Relaxed structures from a DFT study of these cases:
- 2,2,6,6-tetramethyl-3,5-heptanedione (enol) adsorbed on bare TiN(100)
- the reaction Hthd → thd* + H* (by O-H scission, with the H going to the surface's N; Hthd = 2,2,6,6-tetramethyl-3,5-heptanedione (enol)) on bare TiN(100)
- the reaction Hthd → C11H19O2* + H* (by C-H scission, with the H going to the surface's N; Hthd = 2,2,6,6-tetramethyl-3,5-heptanedione (enol)) on bare TiN(100)

They can include metastable forms and reference structures, such as a clean host or a free molecule. Learned potentials proposed many of the starting structures, and made any amorphous part.

A slab (C11H20N80O2Ti80), relaxed in r2SCAN+rVV10 with the first 80 atoms held:
193
Lattice="13.3585 0 0 0 13.3585 0 0 0 30" pbc="T T F"
N 0 0 6
N 6.679 0 6
Ti 4.676 0.668 6
Ti 11.355 0.668 6
N 2.672 1.336 6
N 9.351 1.336 6
Ti 0.668 2.004 6
Ti 7.347 2.004 6
N 5.343 2.672 6
N 12.023 2.672 6
Ti 3.34 3.34 6
Ti 10.019 3.34 6
N 1.336 4.008 6
N 8.015 4.008 6
Ti 6.011 4.676 6
Ti 12.691 4.676 6
N 4.008 5.343 6
N 10.687 5.343 6
Ti 2.004 6.011 6
Ti 8.683 6.011 6
N 0 6.679 6
N 6.679 6.679 6
Ti 4.676 7.347 6
Ti 11.355 7.347 6
N 2.672 8.015 6
N 9.351 8.015 6
Ti 0.668 8.683 6
Ti 7.347 8.683 6
N 5.343 9.351 6
N 12.023 9.351 6
Ti 3.34 10.019 6
Ti 10.019 10.019 6
N 1.336 10.687 6
N 8.015 10.687 6
Ti 6.011 11.355 6
Ti 12.691 11.355 6
N 4.008 12.023 6
N 10.687 12.023 6
Ti 2.004 12.691 6
Ti 8.683 12.691 6
Ti 0 0 8.112
Ti 6.679 0 8.112
N 4.676 0.668 8.112
N 11.355 0.668 8.112
Ti 2.672 1.336 8.112
Ti 9.351 1.336 8.112
N 0.668 2.004 8.112
N 7.347 2.004 8.112
Ti 5.343 2.672 8.112
Ti 12.023 2.672 8.112
N 3.34 3.34 8.112
N 10.019 3.34 8.112
Ti 1.336 4.008 8.112
Ti 8.015 4.008 8.112
N 6.011 4.676 8.112
N 12.691 4.676 8.112
Ti 4.008 5.343 8.112
Ti 10.687 5.343 8.112
N 2.004 6.011 8.112
N 8.683 6.011 8.112
Ti 0 6.679 8.112
Ti 6.679 6.679 8.112
N 4.676 7.347 8.112
N 11.355 7.347 8.112
Ti 2.672 8.015 8.112
Ti 9.351 8.015 8.112
N 0.668 8.683 8.112
N 7.347 8.683 8.112
Ti 5.343 9.351 8.112
Ti 12.023 9.351 8.112
N 3.34 10.019 8.112
N 10.019 10.019 8.112
Ti 1.336 10.687 8.112
Ti 8.015 10.687 8.112
N 6.011 11.355 8.112
N 12.691 11.355 8.112
Ti 4.008 12.023 8.112
Ti 10.687 12.023 8.112
N 2.004 12.691 8.112
N 8.683 12.691 8.112
N 6.678 0.001 10.238
Ti 4.669 0.669 10.228
Ti 11.381 0.672 10.238
N 9.357 1.334 10.244
Ti 0.666 2.003 10.207
Ti 7.346 2.004 10.229
N 5.334 2.67 10.244
Ti 3.312 3.332 10.24
Ti 10.022 3.336 10.232
N 8.014 4.006 10.238
Ti 6.009 4.67 10.227
Ti 12.713 4.657 10.231
N 4.005 5.339 10.244
N 10.691 5.338 10.236
Ti 2 6.001 10.226
Ti 8.678 6.012 10.226
N 0.001 6.676 10.238
N 6.675 6.678 10.238
Ti 4.673 7.349 10.229
Ti 11.356 7.343 10.228
N 2.67 8.013 10.241
N 9.352 8.014 10.238
Ti 0.668 8.682 10.233
Ti 7.346 8.683 10.227
N 5.342 9.352 10.239
N 12.025 9.354 10.241
Ti 3.337 10.02 10.229
Ti 10.023 10.019 10.227
N 1.335 10.691 10.238
N 8.019 10.686 10.238
Ti 6.019 11.353 10.224
Ti 12.698 11.371 10.229
N 4.003 12.024 10.238
N 10.689 12.027 10.245
Ti 1.981 12.71 10.223
Ti 8.683 12.692 10.228
N 0 0.005 10.25
N 2.671 1.334 10.252
N 12.021 2.673 10.25
N 1.338 4.009 10.261
Ti 9.352 1.338 12.239
N 0.663 2.024 12.196
Ti 5.336 2.665 12.239
Ti 8.011 4.005 12.235
Ti 4.005 5.343 12.24
Ti 10.675 5.342 12.226
Ti -0.001 6.669 12.241
Ti 6.681 6.678 12.236
Ti 2.67 8.024 12.236
Ti 9.35 8.015 12.234
Ti 12.024 9.345 12.235
Ti 5.343 9.35 12.236
Ti 1.338 10.697 12.243
Ti 8.017 10.686 12.236
Ti 4.016 12.018 12.228
Ti 10.691 12.025 12.242
Ti 6.68 13.357 12.234
Ti 2.659 1.31 12.337
Ti 12.034 2.675 12.304
N 12.68 4.682 12.329
N 2.014 12.672 12.314
Ti 13.357 0.021 12.418
N 4.673 0.66 12.39
N 11.346 0.662 12.387
N 7.345 2.002 12.392
N 3.349 3.336 12.387
N 10.017 3.339 12.393
Ti 1.348 4.005 12.427
N 6.01 4.674 12.388
N 2.006 6.016 12.374
N 8.68 6.011 12.391
N 4.675 7.347 12.39
N 11.351 7.348 12.378
N 0.666 8.683 12.392
N 7.347 8.682 12.389
N 3.342 10.019 12.39
N 10.021 10.018 12.391
N 6.015 11.353 12.387
N 12.693 11.361 12.385
N 8.683 12.69 12.39
O 1.973 1.226 14.404
O 1.161 3.729 14.408
C 0.55 0.754 14.522
H 11.994 5.907 14.513
H 1.937 2.191 14.604
H 1.013 11.246 14.572
C 13.041 1.922 14.863
C 0.008 3.257 14.907
H 12.089 12.082 14.933
H 0.363 5.922 14.957
H 2.444 12.212 15.035
H 10.614 3.821 15.061
H 12.104 1.655 15.333
C 12.71 5.701 15.312
C 1.458 11.875 15.355
C 0.532 13.056 15.673
C 12.614 4.252 15.809
C 12.479 12.492 15.87
C 11.143 3.894 16.016
H 12.478 6.388 16.13
H 1.572 11.239 16.236
H 11.776 13.239 16.242
H 11.021 2.948 16.547
H 10.659 4.667 16.617
H 12.508 11.681 16.602
H 2.012 0.732 16.89
C 1.008 0.318 16.996
H 1.043 4.44 17.042
C 13.345 4.196 17.167
H 0.339 1.12 17.309
H 13.271 3.202 17.608
H 1.029 12.924 17.789
H 12.905 4.916 17.862

A slab (C11H20N80O2Ti80), relaxed in r2SCAN+rVV10 with the first 80 atoms held:
193
Lattice="13.3585 0 0 0 13.3585 0 0 0 30" pbc="T T F"
N 0 0 6
N 6.679 0 6
Ti 4.676 0.668 6
Ti 11.355 0.668 6
N 2.672 1.336 6
N 9.351 1.336 6
Ti 0.668 2.004 6
Ti 7.347 2.004 6
N 5.343 2.672 6
N 12.023 2.672 6
Ti 3.34 3.34 6
Ti 10.019 3.34 6
N 1.336 4.008 6
N 8.015 4.008 6
Ti 6.011 4.676 6
Ti 12.691 4.676 6
N 4.008 5.343 6
N 10.687 5.343 6
Ti 2.004 6.011 6
Ti 8.683 6.011 6
N 0 6.679 6
N 6.679 6.679 6
Ti 4.676 7.347 6
Ti 11.355 7.347 6
N 2.672 8.015 6
N 9.351 8.015 6
Ti 0.668 8.683 6
Ti 7.347 8.683 6
N 5.343 9.351 6
N 12.023 9.351 6
Ti 3.34 10.019 6
Ti 10.019 10.019 6
N 1.336 10.687 6
N 8.015 10.687 6
Ti 6.011 11.355 6
Ti 12.691 11.355 6
N 4.008 12.023 6
N 10.687 12.023 6
Ti 2.004 12.691 6
Ti 8.683 12.691 6
Ti 0 0 8.112
Ti 6.679 0 8.112
N 4.676 0.668 8.112
N 11.355 0.668 8.112
Ti 2.672 1.336 8.112
Ti 9.351 1.336 8.112
N 0.668 2.004 8.112
N 7.347 2.004 8.112
Ti 5.343 2.672 8.112
Ti 12.023 2.672 8.112
N 3.34 3.34 8.112
N 10.019 3.34 8.112
Ti 1.336 4.008 8.112
Ti 8.015 4.008 8.112
N 6.011 4.676 8.112
N 12.691 4.676 8.112
Ti 4.008 5.343 8.112
Ti 10.687 5.343 8.112
N 2.004 6.011 8.112
N 8.683 6.011 8.112
Ti 0 6.679 8.112
Ti 6.679 6.679 8.112
N 4.676 7.347 8.112
N 11.355 7.347 8.112
Ti 2.672 8.015 8.112
Ti 9.351 8.015 8.112
N 0.668 8.683 8.112
N 7.347 8.683 8.112
Ti 5.343 9.351 8.112
Ti 12.023 9.351 8.112
N 3.34 10.019 8.112
N 10.019 10.019 8.112
Ti 1.336 10.687 8.112
Ti 8.015 10.687 8.112
N 6.011 11.355 8.112
N 12.691 11.355 8.112
Ti 4.008 12.023 8.112
Ti 10.687 12.023 8.112
N 2.004 12.691 8.112
N 8.683 12.691 8.112
N 6.681 0.004 10.242
N 13.356 0 10.237
Ti 4.675 0.667 10.226
Ti 11.342 0.672 10.235
N 2.674 1.336 10.237
N 9.351 1.336 10.245
Ti 0.673 2 10.222
Ti 7.366 2.018 10.238
N 5.345 2.672 10.243
N 12.018 2.673 10.239
Ti 3.335 3.342 10.224
Ti 9.993 3.333 10.234
N 1.335 4.007 10.237
Ti 6.029 4.672 10.23
Ti 12.693 4.674 10.226
N 4.01 5.342 10.239
N 10.684 5.34 10.242
Ti 1.999 6.013 10.224
Ti 8.673 5.993 10.232
N 6.678 6.679 10.235
N 13.356 6.679 10.238
Ti 4.676 7.347 10.228
Ti 11.356 7.351 10.224
N 2.672 8.015 10.239
N 9.35 8.011 10.238
Ti 0.668 8.682 10.225
Ti 7.346 8.679 10.225
N 5.343 9.349 10.238
N 12.023 9.352 10.238
Ti 3.34 10.019 10.226
Ti 10.02 10.022 10.223
N 1.336 10.687 10.238
N 8.016 10.689 10.239
Ti 6.01 11.35 10.224
Ti 12.691 11.354 10.226
N 4.009 12.022 10.238
N 10.687 12.024 10.237
Ti 2.007 12.69 10.224
Ti 8.687 12.702 10.229
N 8.016 4.01 10.259
Ti 2.671 1.335 12.234
Ti 5.334 2.67 12.234
Ti 12.029 2.676 12.23
Ti 1.336 4.008 12.234
Ti 4.005 5.344 12.232
Ti 10.69 5.343 12.231
Ti -0.001 6.679 12.235
Ti 6.674 6.683 12.239
Ti 2.671 8.014 12.235
Ti 9.354 8.02 12.229
Ti 5.343 9.351 12.235
Ti 12.024 9.351 12.235
Ti 1.336 10.687 12.235
Ti 8.015 10.686 12.233
Ti 4.008 12.022 12.235
Ti 10.689 12.015 12.235
Ti 0.001 13.356 12.23
Ti 6.676 13.353 12.234
Ti 9.361 1.323 12.3
N 10.04 3.344 12.346
N 4.674 0.666 12.391
N 11.363 0.664 12.377
N 0.669 2.003 12.388
N 7.332 1.992 12.358
N 3.337 3.339 12.391
Ti 7.994 4.018 12.377
N 5.992 4.681 12.368
N 12.691 4.675 12.391
N 2.002 6.012 12.39
N 8.69 6.028 12.36
N 4.671 7.348 12.391
N 11.355 7.348 12.39
N 0.668 8.683 12.391
N 7.347 8.685 12.388
N 3.339 10.019 12.391
N 10.019 10.018 12.391
N 6.011 11.353 12.391
N 12.693 11.353 12.391
N 2.004 12.689 12.39
N 8.68 12.679 12.376
H 8.493 2.408 14.376
O 8.084 3.921 14.457
H 7.449 6.471 14.509
O 9.096 1.62 14.587
H 12.17 1.271 14.672
H 10.365 12.869 14.759
H 9.848 6.559 14.981
H 6.291 5.595 15.53
C 7.174 6.236 15.541
C 8.633 4.201 15.597
C 9.75 2.01 15.71
C 12.139 1.352 15.762
C 10.356 12.952 15.848
H 12.433 2.364 16.048
C 9.612 6.443 16.043
H 6.932 7.173 16.047
H 12.869 0.648 16.173
C 9.488 3.265 16.217
C 8.363 5.561 16.228
H 9.356 12.675 16.189
C 10.727 1.015 16.283
H 11.077 12.242 16.256
H 10.483 6.01 16.538
H 9.436 7.439 16.462
H 9.96 3.541 17.149
C 8.057 5.419 17.725
C 10.737 1.084 17.816
H 7.189 4.776 17.887
H 7.839 6.403 18.149
H 11.415 0.322 18.206
H 9.741 0.903 18.224
H 11.088 2.051 18.178
H 8.898 5.001 18.279

A slab (C11H20N80O2Ti80), relaxed in r2SCAN+rVV10 with the first 80 atoms held:
193
Lattice="13.3585 0 0 0 13.3585 0 0 0 30" pbc="T T F"
N 0 0 6
N 6.679 0 6
Ti 4.676 0.668 6
Ti 11.355 0.668 6
N 2.672 1.336 6
N 9.351 1.336 6
Ti 0.668 2.004 6
Ti 7.347 2.004 6
N 5.343 2.672 6
N 12.023 2.672 6
Ti 3.34 3.34 6
Ti 10.019 3.34 6
N 1.336 4.008 6
N 8.015 4.008 6
Ti 6.011 4.676 6
Ti 12.691 4.676 6
N 4.008 5.343 6
N 10.687 5.343 6
Ti 2.004 6.011 6
Ti 8.683 6.011 6
N 0 6.679 6
N 6.679 6.679 6
Ti 4.676 7.347 6
Ti 11.355 7.347 6
N 2.672 8.015 6
N 9.351 8.015 6
Ti 0.668 8.683 6
Ti 7.347 8.683 6
N 5.343 9.351 6
N 12.023 9.351 6
Ti 3.34 10.019 6
Ti 10.019 10.019 6
N 1.336 10.687 6
N 8.015 10.687 6
Ti 6.011 11.355 6
Ti 12.691 11.355 6
N 4.008 12.023 6
N 10.687 12.023 6
Ti 2.004 12.691 6
Ti 8.683 12.691 6
Ti 0 0 8.112
Ti 6.679 0 8.112
N 4.676 0.668 8.112
N 11.355 0.668 8.112
Ti 2.672 1.336 8.112
Ti 9.351 1.336 8.112
N 0.668 2.004 8.112
N 7.347 2.004 8.112
Ti 5.343 2.672 8.112
Ti 12.023 2.672 8.112
N 3.34 3.34 8.112
N 10.019 3.34 8.112
Ti 1.336 4.008 8.112
Ti 8.015 4.008 8.112
N 6.011 4.676 8.112
N 12.691 4.676 8.112
Ti 4.008 5.343 8.112
Ti 10.687 5.343 8.112
N 2.004 6.011 8.112
N 8.683 6.011 8.112
Ti 0 6.679 8.112
Ti 6.679 6.679 8.112
N 4.676 7.347 8.112
N 11.355 7.347 8.112
Ti 2.672 8.015 8.112
Ti 9.351 8.015 8.112
N 0.668 8.683 8.112
N 7.347 8.683 8.112
Ti 5.343 9.351 8.112
Ti 12.023 9.351 8.112
N 3.34 10.019 8.112
N 10.019 10.019 8.112
Ti 1.336 10.687 8.112
Ti 8.015 10.687 8.112
N 6.011 11.355 8.112
N 12.691 11.355 8.112
Ti 4.008 12.023 8.112
Ti 10.687 12.023 8.112
N 2.004 12.691 8.112
N 8.683 12.691 8.112
N 13.349 -0.001 10.244
Ti 4.679 0.666 10.232
Ti 11.327 0.659 10.239
N 2.671 1.334 10.238
Ti 0.666 2 10.226
Ti 7.369 1.986 10.231
N 5.348 2.668 10.236
N 12.02 2.667 10.244
Ti 3.334 3.339 10.226
Ti 10.015 3.33 10.226
N 1.332 4.007 10.238
N 8.015 4.004 10.237
Ti 6.013 4.672 10.229
Ti 12.688 4.677 10.229
N 4.008 5.342 10.238
N 10.685 5.341 10.24
Ti 2.003 6.011 10.227
Ti 8.683 6.01 10.233
N 0 6.68 10.238
N 6.682 6.682 10.241
Ti 4.679 7.347 10.227
Ti 11.353 7.347 10.228
N 2.676 8.015 10.238
N 9.351 8.019 10.238
Ti 0.675 8.682 10.224
Ti 7.354 8.7 10.229
N 5.346 9.354 10.244
N 12.019 9.352 10.237
Ti 3.341 10.021 10.227
Ti 9.997 10.039 10.224
N 1.335 10.687 10.238
Ti 6.037 11.357 10.238
Ti 12.684 11.356 10.226
N 4.015 12.022 10.243
Ti 2.003 12.69 10.228
Ti 8.681 12.689 10.207
N 6.678 0 10.25
N 9.353 1.337 10.26
N 8.016 10.692 10.251
N 10.687 12.02 10.253
Ti 2.668 1.334 12.234
Ti 5.331 2.67 12.226
Ti 12.02 2.67 12.24
Ti 1.336 4.007 12.236
Ti 8.014 3.998 12.241
Ti 4.006 5.343 12.234
Ti 10.687 5.353 12.236
Ti 0.001 6.679 12.236
Ti 6.681 6.673 12.235
Ti 2.674 8.014 12.236
Ti 9.352 8.026 12.242
Ti 12.03 9.346 12.228
Ti 5.348 9.354 12.242
Ti 1.336 10.685 12.234
Ti 4.009 12.025 12.238
N 8.678 12.711 12.197
Ti 13.352 13.352 12.239
Ti 6.691 0.003 12.304
N 7.336 2.01 12.329
N 10.03 10 12.314
Ti 10.676 11.997 12.338
N 4.673 0.667 12.393
N 11.365 0.665 12.387
Ti 9.362 1.333 12.426
N 0.666 2.002 12.388
N 3.336 3.339 12.39
N 10.021 3.344 12.373
N 6.007 4.676 12.379
N 12.69 4.675 12.39
N 2.004 6.01 12.389
N 8.681 6.011 12.392
N 4.678 7.347 12.391
N 11.358 7.348 12.389
N 0.672 8.681 12.388
N 7.349 8.69 12.386
N 3.34 10.019 12.389
Ti 8.013 10.709 12.419
N 6.003 11.35 12.386
N 12.689 11.347 12.389
N 2.002 12.689 12.391
O 9.178 1.056 14.407
O 9.993 11.912 14.403
H 6.684 3.24 14.502
C 8.57 11.438 14.524
H 9.031 8.576 14.569
H 9.958 12.877 14.603
C 8.027 0.583 14.908
H 6.746 9.421 14.938
C 7.703 12.607 14.865
H 5.28 1.151 15.024
H 8.402 3.248 14.984
H 10.466 9.533 15.039
C 7.382 3.029 15.316
H 6.769 12.339 15.341
C 9.478 9.199 15.355
C 8.556 10.382 15.675
C 7.269 1.579 15.805
C 7.143 9.823 15.876
C 5.794 1.227 15.989
H 7.134 3.712 16.131
H 9.589 8.559 16.235
H 6.445 10.571 16.255
H 5.659 0.282 16.52
H 5.301 2.003 16.58
H 7.171 9.006 16.602
H 10.049 11.401 16.889
C 9.039 11 16.997
H 9.041 1.75 17.063
C 7.981 1.513 17.173
H 8.381 11.81 17.31
H 7.893 0.518 17.61
H 9.053 10.249 17.791
H 7.536 2.234 17.863

A slab (C11H20N80O2Ti80), relaxed in r2SCAN+rVV10 with the first 80 atoms held:
193
Lattice="13.3585 0 0 0 13.3585 0 0 0 30" pbc="T T F"
N 0 0 6
N 6.679 0 6
Ti 4.676 0.668 6
Ti 11.355 0.668 6
N 2.672 1.336 6
N 9.351 1.336 6
Ti 0.668 2.004 6
Ti 7.347 2.004 6
N 5.343 2.672 6
N 12.023 2.672 6
Ti 3.34 3.34 6
Ti 10.019 3.34 6
N 1.336 4.008 6
N 8.015 4.008 6
Ti 6.011 4.676 6
Ti 12.691 4.676 6
N 4.008 5.343 6
N 10.687 5.343 6
Ti 2.004 6.011 6
Ti 8.683 6.011 6
N 0 6.679 6
N 6.679 6.679 6
Ti 4.676 7.347 6
Ti 11.355 7.347 6
N 2.672 8.015 6
N 9.351 8.015 6
Ti 0.668 8.683 6
Ti 7.347 8.683 6
N 5.343 9.351 6
N 12.023 9.351 6
Ti 3.34 10.019 6
Ti 10.019 10.019 6
N 1.336 10.687 6
N 8.015 10.687 6
Ti 6.011 11.355 6
Ti 12.691 11.355 6
N 4.008 12.023 6
N 10.687 12.023 6
Ti 2.004 12.691 6
Ti 8.683 12.691 6
Ti 0 0 8.112
Ti 6.679 0 8.112
N 4.676 0.668 8.112
N 11.355 0.668 8.112
Ti 2.672 1.336 8.112
Ti 9.351 1.336 8.112
N 0.668 2.004 8.112
N 7.347 2.004 8.112
Ti 5.343 2.672 8.112
Ti 12.023 2.672 8.112
N 3.34 3.34 8.112
N 10.019 3.34 8.112
Ti 1.336 4.008 8.112
Ti 8.015 4.008 8.112
N 6.011 4.676 8.112
N 12.691 4.676 8.112
Ti 4.008 5.343 8.112
Ti 10.687 5.343 8.112
N 2.004 6.011 8.112
N 8.683 6.011 8.112
Ti 0 6.679 8.112
Ti 6.679 6.679 8.112
N 4.676 7.347 8.112
N 11.355 7.347 8.112
Ti 2.672 8.015 8.112
Ti 9.351 8.015 8.112
N 0.668 8.683 8.112
N 7.347 8.683 8.112
Ti 5.343 9.351 8.112
Ti 12.023 9.351 8.112
N 3.34 10.019 8.112
N 10.019 10.019 8.112
Ti 1.336 10.687 8.112
Ti 8.015 10.687 8.112
N 6.011 11.355 8.112
N 12.691 11.355 8.112
Ti 4.008 12.023 8.112
Ti 10.687 12.023 8.112
N 2.004 12.691 8.112
N 8.683 12.691 8.112
Ti 4.674 0.662 10.227
Ti 11.354 0.665 10.229
N 2.673 1.327 10.244
N 9.35 1.335 10.239
Ti 0.672 2.002 10.227
Ti 7.349 2.01 10.224
N 5.343 2.671 10.238
N 12.024 2.668 10.238
Ti 3.341 3.339 10.229
Ti 10.019 3.339 10.227
N 1.338 4.007 10.238
N 8.016 4.011 10.238
Ti 6.009 4.677 10.228
Ti 12.692 4.67 10.226
N 10.688 5.344 10.238
N 4.009 5.35 10.244
Ti 2.007 6.015 10.232
Ti 8.684 6.014 10.227
N 0.004 6.683 10.236
N 6.676 6.682 10.245
Ti 11.358 7.349 10.228
Ti 4.673 7.373 10.237
N 9.348 8.018 10.241
Ti 0.687 8.704 10.23
Ti 7.331 8.69 10.229
N 12.027 9.351 10.238
Ti 3.342 10.017 10.207
Ti 10.02 10.019 10.233
N 8.012 10.687 10.238
Ti 5.991 11.333 10.224
Ti 12.7 11.35 10.226
N 10.689 12.02 10.24
Ti 2.014 12.663 10.239
Ti 8.683 12.688 10.229
N 0.005 13.355 10.244
N 6.678 13.354 10.238
N 2.672 8.014 10.25
N 5.339 9.351 10.251
N 1.335 10.689 10.261
N 4.01 12.023 10.252
Ti 6.685 0.008 12.228
Ti 2.678 1.329 12.239
Ti 9.352 1.337 12.236
Ti 5.346 2.672 12.234
Ti 12.024 2.672 12.236
Ti 1.338 4.004 12.234
Ti 8.016 4.01 12.236
Ti 4.005 5.346 12.239
Ti 10.687 5.342 12.234
Ti 0.002 6.668 12.226
Ti 6.677 6.684 12.242
Ti 9.357 8.016 12.235
Ti 12.033 9.35 12.241
N 3.32 10.014 12.197
Ti 8.005 10.688 12.243
Ti 10.678 12.022 12.235
Ti 0.001 13.356 12.24
Ti 2.668 8.027 12.303
N 0.662 8.673 12.328
N 6.03 11.366 12.314
Ti 4.033 12.011 12.337
N 4.683 0.666 12.389
N 11.356 0.667 12.39
N 0.67 2.002 12.388
N 7.35 2.007 12.388
N 3.342 3.338 12.391
N 10.02 3.34 12.389
N 6.012 4.676 12.39
N 12.691 4.672 12.39
N 2.005 6.009 12.394
N 8.684 6.013 12.391
N 4.681 7.339 12.387
N 11.355 7.344 12.379
N 7.341 8.685 12.386
Ti 5.322 9.348 12.417
N 10.019 10.017 12.392
Ti 1.34 10.699 12.427
N 12.686 11.357 12.373
N 2.007 12.701 12.388
N 8.683 12.693 12.389
O 1.617 10.511 14.408
O 4.119 11.325 14.404
H 12.799 7.976 14.517
C 4.592 9.903 14.523
H 7.46 10.357 14.568
H 3.154 11.289 14.605
H 6.609 8.076 14.934
C 3.425 9.036 14.865
C 2.09 9.358 14.908
H 12.784 9.707 14.95
H 6.499 11.793 15.027
H 1.535 6.606 15.063
H 3.693 8.099 15.337
C 13.005 8.698 15.312
C 6.833 10.807 15.351
C 5.65 9.886 15.672
C 1.095 8.605 15.81
C 6.21 8.473 15.872
C 1.457 7.135 16.018
H 12.318 8.471 16.131
H 7.471 10.922 16.231
H 5.463 7.775 16.255
H 0.683 6.649 16.616
H 2.402 7.016 16.552
H 7.028 8.502 16.596
H 4.629 11.376 16.888
H 0.901 10.393 17.041
C 5.033 10.367 16.994
C 1.15 9.337 17.167
H 4.223 9.707 17.306
H 2.144 9.268 17.608
H 5.784 10.38 17.788
H 0.432 8.894 17.862

A slab (C11H20N80O2Ti80), relaxed in r2SCAN+rVV10 with the first 80 atoms held:
193
Lattice="13.3585 0 0 0 13.3585 0 0 0 30" pbc="T T F"
N 0 0 6
N 6.679 0 6
Ti 4.676 0.668 6
Ti 11.355 0.668 6
N 2.672 1.336 6
N 9.351 1.336 6
Ti 0.668 2.004 6
Ti 7.347 2.004 6
N 5.343 2.672 6
N 12.023 2.672 6
Ti 3.34 3.34 6
Ti 10.019 3.34 6
N 1.336 4.008 6
N 8.015 4.008 6
Ti 6.011 4.676 6
Ti 12.691 4.676 6
N 4.008 5.343 6
N 10.687 5.343 6
Ti 2.004 6.011 6
Ti 8.683 6.011 6
N 0 6.679 6
N 6.679 6.679 6
Ti 4.676 7.347 6
Ti 11.355 7.347 6
N 2.672 8.015 6
N 9.351 8.015 6
Ti 0.668 8.683 6
Ti 7.347 8.683 6
N 5.343 9.351 6
N 12.023 9.351 6
Ti 3.34 10.019 6
Ti 10.019 10.019 6
N 1.336 10.687 6
N 8.015 10.687 6
Ti 6.011 11.355 6
Ti 12.691 11.355 6
N 4.008 12.023 6
N 10.687 12.023 6
Ti 2.004 12.691 6
Ti 8.683 12.691 6
Ti 0 0 8.112
Ti 6.679 0 8.112
N 4.676 0.668 8.112
N 11.355 0.668 8.112
Ti 2.672 1.336 8.112
Ti 9.351 1.336 8.112
N 0.668 2.004 8.112
N 7.347 2.004 8.112
Ti 5.343 2.672 8.112
Ti 12.023 2.672 8.112
N 3.34 3.34 8.112
N 10.019 3.34 8.112
Ti 1.336 4.008 8.112
Ti 8.015 4.008 8.112
N 6.011 4.676 8.112
N 12.691 4.676 8.112
Ti 4.008 5.343 8.112
Ti 10.687 5.343 8.112
N 2.004 6.011 8.112
N 8.683 6.011 8.112
Ti 0 6.679 8.112
Ti 6.679 6.679 8.112
N 4.676 7.347 8.112
N 11.355 7.347 8.112
Ti 2.672 8.015 8.112
Ti 9.351 8.015 8.112
N 0.668 8.683 8.112
N 7.347 8.683 8.112
Ti 5.343 9.351 8.112
Ti 12.023 9.351 8.112
N 3.34 10.019 8.112
N 10.019 10.019 8.112
Ti 1.336 10.687 8.112
Ti 8.015 10.687 8.112
N 6.011 11.355 8.112
N 12.691 11.355 8.112
Ti 4.008 12.023 8.112
Ti 10.687 12.023 8.112
N 2.004 12.691 8.112
N 8.683 12.691 8.112
N -0.001 -0.001 10.246
N 6.676 0.001 10.239
Ti 4.66 0.677 10.23
Ti 11.366 0.663 10.232
N 9.353 1.335 10.239
Ti 0.683 1.982 10.236
Ti 7.343 2.005 10.226
N 5.344 2.673 10.238
N 12.027 2.67 10.242
Ti 3.338 3.321 10.231
Ti 10.013 3.341 10.223
N 1.337 4.004 10.244
N 8.013 4.008 10.238
Ti 6.012 4.674 10.229
Ti 12.689 4.676 10.226
N 4.007 5.341 10.239
N 10.686 5.342 10.237
Ti 2.007 6.017 10.222
Ti 8.684 6.011 10.226
N 0 6.677 10.237
N 6.679 6.679 10.239
Ti 11.354 7.343 10.224
Ti 4.677 7.353 10.223
N 2.672 8.017 10.236
N 9.351 8.014 10.239
Ti 0.665 8.677 10.221
Ti 7.346 8.683 10.226
N 5.343 9.354 10.238
N 12.023 9.353 10.239
Ti 3.338 10.017 10.226
Ti 10.018 10.017 10.225
N 1.336 10.691 10.242
N 8.017 10.687 10.237
Ti 6.016 11.353 10.223
Ti 12.694 11.367 10.232
N 4.005 12.025 10.243
N 10.687 12.021 10.238
Ti 1.996 12.716 10.235
Ti 8.685 12.69 10.222
N 2.674 1.337 10.256
Ti 9.35 1.336 12.233
Ti 5.346 2.675 12.244
Ti 12.019 2.677 12.232
Ti 1.336 4.013 12.233
Ti 8.015 4.008 12.236
Ti 4.008 5.349 12.23
Ti 10.687 5.343 12.235
Ti -0.001 6.679 12.234
Ti 6.679 6.68 12.236
Ti 2.671 8.016 12.233
Ti 9.352 8.014 12.235
Ti 12.023 9.348 12.233
Ti 5.343 9.352 12.235
Ti 1.335 10.681 12.232
Ti 8.014 10.685 12.234
Ti 4.012 12.017 12.232
Ti 10.679 12.017 12.234
Ti 6.683 13.356 12.23
N 0.657 2.019 12.339
N 2.009 12.672 12.338
Ti 13.337 13.349 12.309
N 4.696 0.661 12.364
N 11.341 0.67 12.38
Ti 2.695 1.345 12.369
N 7.349 2.003 12.391
N 10.017 3.34 12.391
N 3.346 3.361 12.366
N 6.013 4.68 12.392
N 12.691 4.675 12.392
N 2.004 6.014 12.39
N 8.683 6.012 12.391
N 4.676 7.349 12.39
N 11.354 7.346 12.391
N 0.668 8.681 12.389
N 7.347 8.682 12.391
N 3.339 10.019 12.392
N 10.017 10.016 12.391
N 12.685 11.34 12.38
N 6.013 11.354 12.391
N 8.683 12.689 12.391
H 1.258 0.584 14.284
O 0.35 0.161 14.528
O 2.552 1.259 14.452
H 5.133 1.634 14.768
H 4.337 3.221 14.842
H 11.189 0.559 14.964
H 12.187 11.554 14.986
C 4.789 2.426 15.442
C 2.563 1.305 15.747
C 0.349 0.245 15.873
H 5.655 2.834 15.967
C 11.271 0.576 16.053
C 12.243 11.623 16.074
H 11.387 1.614 16.373
H 13.062 10.983 16.412
H 10.343 0.185 16.479
C 1.457 0.805 16.477
C 3.785 1.871 16.455
H 11.311 11.241 16.497
C 12.463 13.078 16.526
H 4.765 13.289 16.597
H 2.876 3.809 16.856
C 4.459 0.745 17.258
C 3.365 3.002 17.406
H 1.483 0.86 17.554
H 5.349 1.129 17.763
H 4.246 3.412 17.906
H 3.787 0.336 18.013
C 12.56 13.133 18.048
H 2.676 2.65 18.175
H 12.685 0.799 18.405
H 0.034 12.531 18.417
H 11.64 12.737 18.483
